Relaxed structures from a DFT study of an O vacancy near the interface of amorphous Al2O3 on amorphous SiO2

They can include metastable forms and reference structures, such as a clean host or a free molecule. Learned potentials proposed many of the starting structures, and made any amorphous part.

A periodic cell (Al52O147Si35, charge +1, net moment 1 μB), relaxed in r2SCAN:
234
Lattice="11 0 0 0 11 0 0 0 24.3453" pbc="T T T"
Al 5.319 0.983 0.149
Al 2.375 8.294 0.068
Al 2.48 2.904 0.187
O 2.853 6.292 0.216
Si 7.098 7.374 0.245
O 1.051 1.916 0.409
Si 8.897 5.113 0.435
O 4.178 8.641 0.362
O 4.045 2.148 0.576
Al 5.993 4.772 0.596
O 2.355 10.207 0.637
Al 0.88 0.169 0.76
Al 10.516 2.777 0.848
O 9.42 1.52 1.166
O 7.649 4.316 1.188
O 6.042 6.506 1.182
Al 9.837 7.702 1.19
O 8.075 8.258 1.25
Al 3.831 9.95 1.613
O 9.543 5.986 1.688
O 1.842 7.899 1.728
O 5.12 0.146 1.751
O 2.6 3.744 1.815
Al 2.369 6.208 1.966
O 5.426 4.091 2.108
Al 4.133 2.963 2.231
O 10.919 3.534 2.396
Al 8.486 1.24 2.545
O 10.496 8.532 2.531
O 0.621 10.826 2.518
Al 7.388 9.075 2.794
O 7.478 10.814 2.778
Al 5.415 6.73 2.914
Al 1.272 9.149 2.861
Al 7.119 4.075 3.015
O 5.796 8.42 2.97
O 7.072 2.239 3.125
Al 10.316 5.101 3.061
O 1.178 5.521 3.098
O 3.679 6.378 3.199
O 3.064 9.8 3.194
Al 5.898 0.833 3.264
Al 1.471 3.657 3.296
O 4.399 1.957 3.65
O 8.775 4.23 3.789
Al 0.311 0.838 3.91
O 9.606 1.378 3.937
O 6.413 5.601 3.926
O 1.628 1.966 3.955
O 8.362 8.451 4.123
Al 10.148 8.041 4.211
O 10.039 6.324 4.301
O 2.776 4.013 4.476
O 0.907 8.537 4.529
Al 3.835 10.227 4.708
O 5.523 10.799 4.693
Al 2.968 5.721 4.801
Al 3.166 2.29 5.021
Al 9.385 2.684 5.144
O 10.888 3.621 5.241
Al 9.105 5.329 5.431
O 0.218 10.911 5.462
O 2.974 0.482 5.626
Al 6.182 5.938 5.748
O 3.475 8.785 5.678
O 4.396 5.645 5.773
Al 7.706 8.263 5.776
O 7.943 6.497 6.034
Al 1.788 8.282 6.012
O 8.419 3.803 6.149
O 5.983 7.741 6.121
O 7.977 10.068 6.13
Al 6.446 0.043 6.237
O 1.971 6.559 6.204
Al 9.592 10.822 6.322
Al 1.569 0.099 6.616
O 9.557 1.558 6.579
O 6.611 1.682 6.58
O 3.602 2.901 6.708
O 10.294 5.607 6.781
Al 0.018 4.031 6.94
O 6.122 4.606 7.019
Al 4.638 8.5 6.962
Al 7.15 3.186 7.15
Al 4.364 4.545 7.245
O 5.574 9.971 7.265
O 1.592 9.467 7.416
O 1.615 4.233 7.589
O 1.272 1.477 7.654
Al 1.917 5.92 8.012
Al 9.872 6.762 7.989
O 9.989 10.69 8.061
Al 2.535 2.79 8.199
Al 10.53 1.461 8.276
O 3.689 5.967 8.271
O 10.204 3.246 8.362
O 8.797 8.145 8.482
O 3.94 8.807 8.59
O 0.498 6.889 8.674
O 8.669 5.712 8.854
O 7.391 3.284 8.955
O 4.297 3.692 8.984
Al 5.659 9.668 9.023
Al 2.342 9.333 9.106
Al 8.925 9.791 9.145
O 7.296 10.423 9.314
Al 8.988 4.041 9.368
Al 7.695 7.076 9.422
O 6.183 7.976 9.625
O 5.045 0.229 9.689
Al 5.877 3.684 9.836
O 1.996 2.708 9.895
O 1.943 5.379 9.936
O 2.374 10.849 9.992
O 10.845 1.149 10.115
Al 3.845 5.372 10.053
O 5.707 5.342 10.375
Al 6.673 0.711 10.501
Al 0.763 6.702 10.524
O 1.913 8.138 10.455
O 9.57 9.966 10.735
Al 1.571 1.27 10.81
O 8.302 1.305 10.88
O 9.768 4.197 10.91
Si 9.672 0.507 11.133
O 5.925 2.473 11.132
O 10.29 7.356 11.14
Al 4.022 10.903 11.078
Al 1.639 3.997 11.163
O 4.032 6.832 11.19
O 7.769 6.844 11.152
Al 5.879 7.016 11.27
O 3.361 4.138 11.686
Si 3.037 8.022 11.694
O 3.854 9.345 11.761
O 5.836 10.986 11.924
O 3.028 0.973 12.081
O 1.023 5.484 12.142
Si 9.061 7.166 12.14
O 0.971 2.553 12.167
O 7.583 4.037 12.297
Si 9.156 4.359 12.404
O 10.256 0.736 12.626
Si 6.422 3.011 12.64
O 6.023 7.803 12.831
O 9.28 5.83 13.024
O 2.226 7.598 13.019
O 8.598 8.332 13.149
Si 10.826 2.108 13.289
Si 3.685 4.001 13.289
O 9.803 3.321 13.43
O 5.293 3.91 13.378
Si 6.105 0.277 13.495
O 6.851 1.734 13.535
Si 1.665 6.146 13.508
Si 3.228 1.078 13.721
Si 7.105 8.459 13.826
O 3.117 2.663 14.02
O 2.926 5.239 14.01
O 6.911 10.062 14.131
O 4.651 0.482 14.165
O 2.127 0.179 14.465
O 0.568 6.349 14.645
O 0.199 1.776 14.811
O 7.076 7.748 15.272
Si 1.037 0.628 15.585
Si 10.945 6.495 16.13
O 0.17 10.388 16.097
O 9.758 5.423 16.398
O 10.344 7.981 16.368
O 1.792 1.276 16.83
Si 6.861 7.836 16.866
O 1.143 6.236 17.169
O 5.391 7.268 17.228
Si 10.667 9.324 17.213
O 7.057 9.41 17.327
O 8.153 1.165 17.611
O 7.791 6.718 17.573
O 1.681 3.714 17.651
Si 8.827 5.497 17.737
O 8.184 3.992 17.945
O 3.2 8.304 17.915
O 9.426 9.932 18.029
Si 1.841 2.196 18.137
Si 7.955 10.569 18.086
Si 1.851 5.222 18.194
O 3.41 5.663 18.213
Si 4.207 7.084 18.278
O 0.716 8.966 18.373
Si 8.001 2.501 18.593
O 3.276 1.984 18.86
O 9.757 6.026 18.96
Si 2.19 8.974 18.975
O 0.722 1.703 19.226
O 6.515 2.265 19.236
O 2.602 10.489 19.248
O 7.291 10.751 19.568
O 1.131 5.255 19.655
O 4.688 7.213 19.84
Si 3.314 0.757 19.921
O 9.043 2.413 19.857
O 4.821 0.373 20.215
Si 6.324 0.927 20.154
Si 10.684 5.718 20.25
O 2.312 8.095 20.338
Si 0.78 1.349 20.827
O 9.772 4.671 21.07
Si 3.638 7.49 21.052
O 2.37 1.184 21.196
Si 9.57 3.108 21.237
O 10.964 0.04 21.292
O 10.982 6.836 21.344
O 0.042 2.538 21.632
O 6.602 1.304 21.673
O 3.349 6.172 21.936
O 4.284 8.598 22.042
O 9.876 8.935 22.18
O 8.521 2.844 22.44
Si 10.989 7.826 22.604
Si 10.087 10.482 22.555
O 8.672 0.232 22.745
Si 7.691 1.507 22.83
O 1.493 8.31 22.951
O 2.473 4.031 23.266
Si 3.414 5.326 23.306
Si 5.025 9.116 23.346
O 5.077 10.69 23.402
O 6.448 8.338 23.513
O 4.942 4.868 23.621
O 7.978 6.176 23.904
O 10.466 7.246 24.03
O 10.817 10.488 23.982
O 6.845 1.722 24.195
O 9.999 4.139 24.226

A periodic cell (Al52O147Si35, charge -1, net moment 1 μB), relaxed in r2SCAN:
234
Lattice="11 0 0 0 11 0 0 0 24.3453" pbc="T T T"
Al 2.557 2.98 0.149
Al 2.401 8.694 0.051
Al 5.358 1.009 0.175
Si 7.16 7.436 0.191
O 2.987 6.22 0.276
O 4.219 8.676 0.27
O 1.098 2.035 0.386
Si 8.963 5.213 0.439
O 4.101 2.193 0.532
Al 6.063 4.844 0.589
O 2.572 10.393 0.662
Al 1.059 0.296 0.786
Al 10.573 2.89 0.873
O 9.448 1.649 1.143
O 8.105 8.408 1.136
O 7.718 4.394 1.155
O 6.145 6.58 1.189
Al 9.868 7.847 1.24
O 1.89 8.068 1.636
O 9.58 6.124 1.673
O 5.199 0.237 1.779
O 2.672 3.76 1.779
Al 4.167 9.791 1.787
Al 2.426 6.393 1.928
O 5.485 4.118 2.055
Al 4.197 2.99 2.198
O 10.959 3.66 2.419
Al 8.538 1.342 2.539
O 0.722 10.935 2.499
O 5.639 8.669 2.603
O 10.526 8.655 2.588
Al 7.357 9.196 2.672
O 7.537 10.912 2.764
Al 5.454 6.895 2.924
Al 1.327 9.248 2.878
Al 7.153 4.169 3.008
O 1.248 5.64 3.022
O 7.134 2.333 3.145
Al 10.353 5.262 3.051
Al 1.565 3.77 3.209
O 3.716 6.555 3.196
O 3.134 9.85 3.223
Al 5.951 0.934 3.305
O 4.468 2.064 3.665
O 8.779 4.479 3.703
Al 0.391 0.948 3.904
O 9.667 1.422 3.9
O 1.714 2.082 3.884
O 6.343 5.654 3.895
O 8.211 8.295 3.872
Al 10.168 8.169 4.331
O 2.832 4.148 4.432
O 10.143 6.397 4.382
O 1.032 8.55 4.471
O 5.555 10.824 4.657
Al 2.985 5.855 4.769
Al 3.873 10.267 4.763
Al 3.185 2.392 5
Al 9.407 2.413 5.348
O 10.878 3.349 5.409
Al 9.072 5.282 5.359
O 0.355 10.99 5.404
O 3.051 0.582 5.633
O 5.974 7.832 5.566
Al 7.743 8.247 5.577
Al 6.152 5.998 5.726
O 3.508 8.797 5.679
O 4.328 5.863 5.89
O 8.343 3.659 6.03
O 7.929 6.471 6.037
Al 1.82 8.357 5.985
O 7.932 9.999 6.041
O 1.894 6.604 6.135
Al 9.695 10.394 6.249
Al 6.467 10.974 6.236
Al 1.631 0.182 6.59
O 9.477 1.209 6.618
O 6.505 1.62 6.599
O 3.455 3.028 6.697
O 10.202 5.463 6.777
Al 4.766 8.303 6.848
O 6.018 4.536 6.878
Al 10.899 3.895 7.043
Al 7.053 3.142 7.095
O 5.583 9.848 7.197
Al 4.285 4.604 7.275
O 1.619 9.539 7.362
O 1.232 1.462 7.709
O 1.441 4.237 7.735
Al 1.754 5.947 7.818
Al 9.679 6.659 7.917
O 10.024 10.427 8.064
Al 10.438 1.239 8.248
Al 2.457 2.832 8.26
O 10.023 3.034 8.352
O 3.433 5.874 8.366
O 0.375 6.897 8.53
O 8.651 8.016 8.483
O 3.931 8.726 8.499
O 7.252 3.252 8.918
O 8.584 5.584 8.853
O 4.186 3.636 8.975
Al 2.386 9.361 8.999
Al 5.592 9.588 8.959
Al 8.824 9.655 9.105
O 7.239 10.412 9.198
Al 7.4 6.936 9.268
Al 8.885 3.92 9.382
O 4.968 0.119 9.676
Al 5.756 3.651 9.824
O 6.097 8.075 9.845
O 1.879 2.711 9.953
O 2.366 10.823 9.979
O 10.776 0.979 10.112
Al 3.648 5.34 10.149
O 1.711 5.429 10.257
Al 0.658 6.854 10.296
O 1.857 8.193 10.316
Al 6.603 0.627 10.427
O 5.559 5.309 10.376
O 9.403 9.841 10.729
Al 1.508 1.206 10.781
O 8.228 1.233 10.829
O 9.769 4.069 10.889
Si 9.566 0.379 11.112
O 5.832 2.395 11.086
O 7.683 6.726 11.07
Al 3.969 10.804 11.094
O 3.944 6.842 11.194
O 10.261 7.225 11.168
Al 1.467 3.918 11.304
Al 5.799 6.998 11.297
Si 2.874 7.974 11.645
O 3.283 4.115 11.701
O 3.621 9.319 11.923
O 5.783 10.887 11.89
O 3.047 0.974 12.055
Si 8.954 7.044 12.066
O 0.868 2.304 12.183
O 7.544 3.944 12.164
Si 9.124 4.253 12.366
O 10.07 0.581 12.643
Si 6.384 2.938 12.565
O 0.857 4.881 12.669
O 1.907 7.346 12.767
O 5.961 7.693 12.904
O 9.178 5.728 12.994
O 8.534 8.226 13.091
Si 10.686 1.947 13.274
O 5.284 3.847 13.338
Si 3.675 4.012 13.288
Si 6.068 0.219 13.448
O 9.654 3.157 13.404
O 6.832 1.665 13.465
Si 1.598 5.952 13.582
Si 3.213 1.094 13.682
Si 7.079 8.393 13.815
O 3.08 2.675 14.016
O 4.633 0.484 14.148
O 3.047 5.304 14.051
O 6.867 10.003 14.103
O 2.117 0.202 14.457
O 0.067 1.666 14.812
O 0.659 6.397 14.803
O 7.128 7.75 15.303
Si 1.032 0.634 15.576
Si 10.978 6.536 16.237
O 0.252 10.369 16.162
O 9.794 5.456 16.495
O 10.335 8.006 16.475
O 1.778 1.367 16.786
Si 6.891 7.872 16.884
O 5.411 7.314 17.234
O 1.14 6.316 17.328
Si 10.692 9.356 17.284
O 7.094 9.453 17.338
O 7.805 6.768 17.641
O 8.178 1.225 17.654
O 1.722 3.777 17.695
Si 8.852 5.559 17.818
O 3.213 8.342 17.915
O 8.205 4.056 18.022
Si 1.87 2.24 18.117
O 9.453 10.003 18.073
Si 7.974 10.62 18.108
Si 1.873 5.268 18.289
O 3.433 5.711 18.286
Si 4.233 7.134 18.293
O 0.728 9.023 18.462
Si 8.037 2.556 18.648
O 3.312 1.992 18.817
O 9.778 6.105 19.04
Si 2.224 9.003 19.003
O 0.76 1.74 19.212
O 6.554 2.321 19.291
O 2.677 10.506 19.285
O 7.296 10.787 19.581
O 1.137 5.251 19.745
O 4.745 7.289 19.838
Si 3.356 0.808 19.926
O 9.087 2.466 19.903
Si 6.374 0.979 20.207
O 4.858 0.473 20.282
Si 10.702 5.77 20.33
O 2.348 8.092 20.337
Si 0.824 1.446 20.823
O 9.743 4.745 21.125
Si 3.701 7.56 21.065
O 2.41 1.262 21.184
O 10.983 0.169 21.313
Si 9.614 3.172 21.283
O 0.03 6.876 21.425
O 0.128 2.673 21.601
O 6.731 1.329 21.706
O 3.455 6.266 21.975
O 4.328 8.753 21.956
O 9.986 9.034 22.185
O 8.618 2.857 22.508
Si 0.074 7.917 22.648
Si 10.19 10.569 22.611
O 8.756 0.259 22.869
Si 7.771 1.534 22.912
O 1.59 8.412 22.925
O 2.616 4.059 23.187
Si 3.531 5.373 23.328
Si 5.089 9.166 23.292
O 6.471 8.314 23.408
O 5.238 10.728 23.39
O 5.084 4.934 23.561
O 8.072 6.259 23.865
O 0.013 10.58 23.985
O 10.556 7.414 24.088
O 6.885 1.77 24.234
O 10.09 4.26 24.234

A periodic cell (Al52O147Si35, charge +1, net moment 1 μB), relaxed in r2SCAN:
234
Lattice="11 0 0 0 11 0 0 0 24.3453" pbc="T T T"
O 2.904 6.292 0.105
Al 2.39 8.152 0.068
Al 5.264 1.055 0.208
Al 2.533 3.013 0.197
Si 7.123 7.391 0.21
O 4.175 8.637 0.336
O 1.133 1.978 0.487
Si 8.932 5.13 0.452
Al 5.998 4.755 0.599
O 4.009 2.208 0.742
Al 0.905 0.221 0.811
O 2.279 10.104 0.762
Al 10.588 2.831 0.881
O 6.067 6.517 1.14
Al 9.878 7.689 1.139
O 9.488 1.579 1.223
O 7.667 4.345 1.193
O 8.117 8.264 1.216
Al 3.851 9.931 1.584
O 2.631 4.086 1.67
O 9.606 5.993 1.712
O 1.838 7.73 1.716
O 5.14 0.114 1.752
Al 2.433 6 1.901
O 5.438 4.12 2.137
Al 4.001 3.188 2.44
O 0.005 3.647 2.388
O 10.534 8.594 2.433
Al 8.505 1.268 2.557
O 0.668 10.856 2.579
Al 1.361 9.128 2.75
Al 7.435 9.105 2.728
O 7.508 10.838 2.75
Al 5.456 6.738 2.864
Al 7.125 4.083 2.998
O 5.873 8.416 2.982
O 7.085 2.253 3.128
O 3.751 6.363 3.115
Al 5.898 0.849 3.238
Al 10.353 5.147 3.158
O 3.133 9.721 3.178
O 1.326 5.569 3.344
O 4.405 1.909 3.635
Al 1.3 3.694 3.627
O 8.774 4.247 3.781
O 6.45 5.625 3.904
Al 0.304 0.79 3.996
O 9.617 1.386 3.975
O 1.561 1.985 4.136
Al 10.19 8.114 4.096
O 8.409 8.508 4.084
O 3.003 3.909 4.229
O 9.997 6.429 4.313
O 0.928 8.549 4.464
Al 2.918 5.703 4.642
Al 3.888 10.174 4.684
O 5.568 10.801 4.696
O 10.952 3.983 4.94
Al 3.218 2.205 5.01
Al 9.525 2.821 5.006
Al 9.118 5.398 5.453
O 0.231 10.844 5.52
O 3.009 0.419 5.6
Al 7.582 8.229 5.644
O 4.332 5.6 5.696
Al 6.122 5.91 5.683
O 3.462 8.764 5.675
O 7.912 6.525 6.029
O 5.902 7.709 6.046
Al 1.784 8.235 5.961
O 8.528 3.798 6.149
O 7.969 9.953 6.145
Al 6.497 0.013 6.24
O 1.932 6.514 6.155
Al 9.718 10.291 6.295
O 10.39 2.103 6.459
Al 1.632 0.055 6.636
O 6.87 1.618 6.598
O 3.596 2.884 6.656
O 10.285 5.55 6.82
Al 10.889 3.844 6.902
O 6.111 4.546 6.901
Al 4.612 8.482 6.959
Al 7.215 3.198 7.13
Al 4.345 4.517 7.172
O 5.569 9.951 7.247
O 1.562 9.403 7.412
O 1.536 4.12 7.527
O 1.458 1.327 7.799
Al 1.85 5.824 7.924
O 9.827 10.883 7.95
Al 9.884 6.681 8.06
Al 10.661 1.529 8.245
Al 2.567 2.758 8.209
O 3.636 5.906 8.214
O 10.183 3.256 8.537
O 8.867 8.155 8.474
O 3.93 8.79 8.585
O 0.513 6.854 8.672
O 7.354 3.311 8.94
O 4.285 3.649 8.931
O 8.633 5.706 8.885
Al 5.633 9.659 9.015
Al 2.324 9.288 9.115
Al 8.899 9.842 9.098
O 7.264 10.405 9.308
Al 7.718 7.12 9.425
Al 8.941 4.035 9.458
O 6.18 7.963 9.599
O 5.024 0.222 9.687
Al 5.84 3.663 9.823
O 2.025 2.686 9.914
O 1.927 5.323 9.916
Al 3.812 5.364 10.015
O 2.375 10.786 10.032
O 10.885 1.115 10.095
O 5.668 5.319 10.351
Al 6.661 0.707 10.494
Al 0.769 6.659 10.526
O 1.906 8.104 10.468
O 9.588 9.976 10.665
Al 1.586 1.241 10.807
O 8.304 1.306 10.813
O 9.72 4.235 10.986
Si 9.68 0.517 11.087
O 5.931 2.473 11.134
O 7.758 6.833 11.146
O 10.279 7.32 11.119
Al 4.011 10.873 11.085
Al 1.639 3.968 11.167
O 4.019 6.811 11.168
Al 5.867 6.984 11.255
O 3.354 4.119 11.698
Si 3.037 8 11.701
O 3.875 9.311 11.767
O 5.832 10.978 11.917
O 3.022 0.949 12.093
O 1.03 5.484 12.136
Si 9.054 7.164 12.132
O 0.95 2.538 12.166
O 7.557 4.052 12.371
Si 9.128 4.38 12.479
O 10.204 0.748 12.601
Si 6.405 3.001 12.658
O 6.02 7.77 12.821
O 2.24 7.585 13.035
O 9.252 5.862 13.073
O 8.588 8.363 13.1
Si 10.802 2.1 13.285
Si 3.66 3.979 13.301
O 5.265 3.872 13.405
Si 6.097 0.265 13.491
O 6.856 1.714 13.527
O 9.805 3.333 13.476
Si 1.659 6.138 13.516
Si 3.215 1.061 13.733
Si 7.103 8.447 13.804
O 3.08 2.644 14.03
O 2.906 5.218 14.024
O 6.889 10.043 14.125
O 4.649 0.482 14.165
O 2.13 0.156 14.492
O 0.553 6.353 14.641
O 0.178 1.732 14.797
O 7.116 7.737 15.25
Si 1.031 0.62 15.599
Si 10.929 6.5 16.128
O 0.177 10.381 16.132
O 9.744 5.425 16.394
O 10.323 7.983 16.375
O 1.77 1.311 16.829
Si 6.865 7.84 16.839
O 1.133 6.253 17.163
O 5.376 7.292 17.157
Si 10.657 9.315 17.236
O 7.062 9.412 17.305
O 8.153 1.168 17.629
O 7.769 6.715 17.571
O 1.682 3.745 17.658
Si 8.806 5.492 17.729
O 8.154 3.991 17.926
O 3.192 8.336 17.88
Si 1.824 2.225 18.14
O 9.418 9.929 18.052
Si 7.946 10.568 18.09
Si 1.851 5.254 18.196
O 3.408 5.705 18.21
Si 4.212 7.123 18.233
O 0.701 8.939 18.396
Si 7.987 2.51 18.601
O 3.255 2.006 18.868
O 9.733 6.004 18.958
Si 2.191 8.987 18.962
O 0.696 1.742 19.225
O 6.503 2.263 19.245
O 2.576 10.514 19.213
O 7.259 10.742 19.562
O 1.129 5.296 19.656
O 4.741 7.283 19.776
Si 3.286 0.768 19.917
O 9.03 2.468 19.865
O 4.792 0.383 20.219
Si 6.301 0.923 20.157
Si 10.678 5.75 20.246
O 2.361 8.12 20.325
Si 0.744 1.361 20.82
Si 3.709 7.53 21.009
O 9.806 4.707 21.113
O 2.331 1.173 21.189
O 10.905 0.054 21.255
Si 9.555 3.145 21.256
O 10.956 6.931 21.282
O 6.59 1.282 21.678
O 0.011 2.537 21.653
O 3.452 6.181 21.855
O 4.343 8.636 22.009
O 9.87 8.979 22.275
O 8.475 2.888 22.436
Si 0.007 7.857 22.592
Si 10.085 10.543 22.576
O 8.665 0.283 22.799
Si 7.66 1.543 22.841
O 1.512 8.329 22.946
O 2.566 4.008 23.16
Si 3.489 5.319 23.217
Si 5.024 9.164 23.343
O 6.464 8.402 23.523
O 5.002 10.743 23.456
O 5.01 4.861 23.578
O 8.035 6.202 23.903
O 10.515 7.198 23.997
O 10.873 10.625 23.962
O 6.798 1.774 24.199
O 10.02 4.147 24.23

A periodic cell (Al52O147Si35), relaxed in r2SCAN:
234
Lattice="11 0 0 0 11 0 0 0 24.3453" pbc="T T T"
Al 2.394 8.444 0.046
Al 5.345 1.025 0.148
Al 2.512 2.96 0.152
O 2.883 6.361 0.208
Si 7.129 7.438 0.228
O 4.208 8.698 0.341
O 1.068 1.993 0.386
Si 8.922 5.191 0.421
O 4.075 2.196 0.53
Al 6.021 4.834 0.583
O 2.436 10.308 0.602
Al 0.941 0.244 0.744
Al 10.53 2.848 0.851
O 7.675 4.378 1.147
O 9.431 1.59 1.155
O 6.083 6.563 1.173
Al 9.838 7.814 1.242
O 8.074 8.352 1.226
Al 3.893 9.977 1.64
O 9.555 6.085 1.659
O 1.841 8.018 1.687
O 5.145 0.218 1.75
O 2.653 3.781 1.769
Al 2.382 6.339 1.939
O 5.457 4.138 2.082
Al 4.176 2.996 2.194
O 10.927 3.599 2.404
Al 8.514 1.291 2.547
O 0.644 10.896 2.481
O 10.475 8.606 2.614
Al 7.358 9.127 2.797
O 7.498 10.865 2.779
Al 5.429 6.814 2.901
O 5.718 8.532 2.861
Al 1.25 9.217 2.873
Al 7.147 4.141 2.999
Al 10.332 5.212 3.016
O 1.197 5.583 2.998
O 7.105 2.303 3.111
Al 1.526 3.723 3.2
O 3.691 6.463 3.184
O 3.065 9.884 3.183
Al 5.933 0.898 3.269
O 4.444 2.038 3.642
O 8.773 4.424 3.699
O 1.7 2.026 3.849
Al 0.355 0.918 3.891
O 9.623 1.377 3.931
O 6.373 5.659 3.93
O 8.262 8.332 4.053
O 2.771 4.096 4.444
O 10.141 6.342 4.353
Al 10.144 8.099 4.353
O 0.988 8.55 4.495
Al 3.86 10.288 4.687
O 5.548 10.837 4.669
Al 3.016 5.787 4.778
Al 3.173 2.361 4.987
Al 9.113 5.233 5.347
Al 9.411 2.398 5.365
O 10.903 3.3 5.396
O 0.315 10.971 5.42
O 3.028 0.56 5.605
O 3.529 8.807 5.616
O 4.391 5.722 5.83
Al 6.202 5.95 5.762
Al 7.831 8.232 5.778
O 8.368 3.66 6.042
Al 1.833 8.338 5.971
O 8 6.414 6.073
O 1.976 6.596 6.143
O 6.067 7.738 6.134
O 7.941 10.031 6.13
Al 6.473 0.037 6.231
Al 9.696 10.452 6.321
Al 1.624 0.168 6.58
O 6.528 1.678 6.604
O 9.483 1.242 6.683
O 3.524 2.975 6.692
O 10.283 5.43 6.737
Al 4.692 8.516 6.887
Al 10.99 3.878 7.02
O 6.097 4.604 7.027
Al 7.109 3.171 7.143
Al 4.331 4.555 7.271
O 5.552 9.998 7.251
O 1.684 9.527 7.356
O 1.27 1.46 7.702
O 1.538 4.224 7.702
Al 1.831 5.937 7.844
Al 9.758 6.72 7.764
O 10.102 10.462 8.103
Al 10.498 1.277 8.292
Al 2.521 2.803 8.259
O 3.532 5.871 8.347
O 10.115 3.072 8.368
O 0.426 6.899 8.501
O 8.747 8.059 8.483
O 3.981 8.727 8.531
O 8.683 5.634 8.821
O 7.347 3.265 8.955
O 4.244 3.614 8.983
Al 2.417 9.377 9.016
Al 5.683 9.595 8.99
Al 8.921 9.687 9.144
O 7.306 10.369 9.282
Al 8.972 3.965 9.378
Al 7.705 6.979 9.431
O 6.201 7.911 9.638
O 5.04 0.101 9.718
Al 5.822 3.635 9.836
O 1.928 2.71 9.948
O 2.422 10.841 9.979
O 10.831 0.998 10.141
Al 3.709 5.318 10.139
O 1.762 5.43 10.203
Al 0.688 6.85 10.277
O 1.891 8.193 10.305
O 5.619 5.282 10.397
Al 6.662 0.624 10.493
Al 1.568 1.218 10.808
O 9.505 9.835 10.763
O 8.291 1.208 10.879
O 9.809 4.115 10.901
O 5.902 2.389 11.104
O 3.999 6.851 11.14
Al 4.02 10.813 11.121
Si 9.642 0.377 11.157
O 7.767 6.736 11.16
Al 5.846 6.96 11.248
O 10.312 7.223 11.194
Al 1.514 3.929 11.29
Si 2.923 7.967 11.626
O 3.325 4.129 11.694
O 3.678 9.307 11.893
O 5.82 10.896 11.936
O 3.085 0.97 12.076
O 0.924 2.328 12.19
O 7.594 3.964 12.194
Si 9.05 7.052 12.161
Si 9.177 4.259 12.39
Si 6.435 2.952 12.59
O 0.898 4.912 12.631
O 10.165 0.575 12.677
O 1.969 7.348 12.755
O 6.016 7.763 12.808
O 9.253 5.721 13.055
O 8.593 8.234 13.157
Si 10.758 1.958 13.297
O 5.321 3.863 13.334
Si 3.711 4.019 13.288
O 9.703 3.148 13.404
Si 6.108 0.237 13.494
O 6.873 1.683 13.496
Si 1.634 5.962 13.577
Si 3.248 1.099 13.709
Si 7.096 8.409 13.809
O 3.118 2.684 14.015
O 3.078 5.308 14.046
O 6.916 10.016 14.123
O 4.669 0.497 14.181
O 2.149 0.202 14.467
O 0.133 1.698 14.835
O 0.68 6.405 14.781
O 7.056 7.727 15.273
Si 1.067 0.63 15.597
Si 10.982 6.534 16.215
O 0.261 10.372 16.156
O 10.335 8.005 16.437
O 9.8 5.448 16.459
O 1.823 1.347 16.806
Si 6.868 7.855 16.865
O 5.396 7.3 17.243
O 1.139 6.313 17.308
Si 10.682 9.349 17.264
O 7.082 9.435 17.312
O 8.156 1.207 17.617
O 7.8 6.748 17.59
O 1.715 3.775 17.676
Si 8.847 5.54 17.778
O 3.2 8.341 17.916
O 8.199 4.036 17.98
O 9.438 9.992 18.045
Si 1.87 2.246 18.124
Si 7.958 10.606 18.083
Si 1.862 5.263 18.277
O 3.421 5.71 18.297
Si 4.217 7.134 18.3
O 0.706 8.999 18.448
Si 8.013 2.539 18.608
O 3.3 2.017 18.852
O 9.762 6.089 19.006
Si 2.201 9.008 18.991
O 0.743 1.745 19.201
O 6.524 2.305 19.242
O 2.63 10.522 19.251
O 7.281 10.782 19.559
O 1.118 5.244 19.728
O 4.725 7.302 19.848
Si 3.329 0.798 19.922
O 9.054 2.441 19.873
O 4.832 0.427 20.245
Si 6.338 0.969 20.165
Si 10.676 5.753 20.302
O 2.329 8.12 20.342
Si 0.793 1.42 20.807
O 9.719 4.72 21.089
Si 3.668 7.554 21.061
O 2.377 1.232 21.186
Si 9.585 3.149 21.247
O 10.942 0.138 21.27
O 10.993 6.847 21.413
O 0.088 2.637 21.595
O 6.65 1.355 21.672
O 3.394 6.233 21.933
O 4.292 8.688 22.029
O 9.927 9.001 22.14
O 8.58 2.849 22.472
Si 10.114 10.542 22.547
Si 0.02 7.899 22.625
O 8.677 0.237 22.774
Si 7.721 1.53 22.852
O 1.533 8.383 22.921
O 2.504 4.097 23.24
Si 3.442 5.394 23.311
Si 5.058 9.171 23.334
O 5.146 10.741 23.383
O 6.464 8.366 23.47
O 4.972 4.931 23.608
O 8.019 6.254 23.876
O 10.887 10.566 23.947
O 10.498 7.407 24.075
O 6.869 1.768 24.201
O 10.039 4.222 24.225
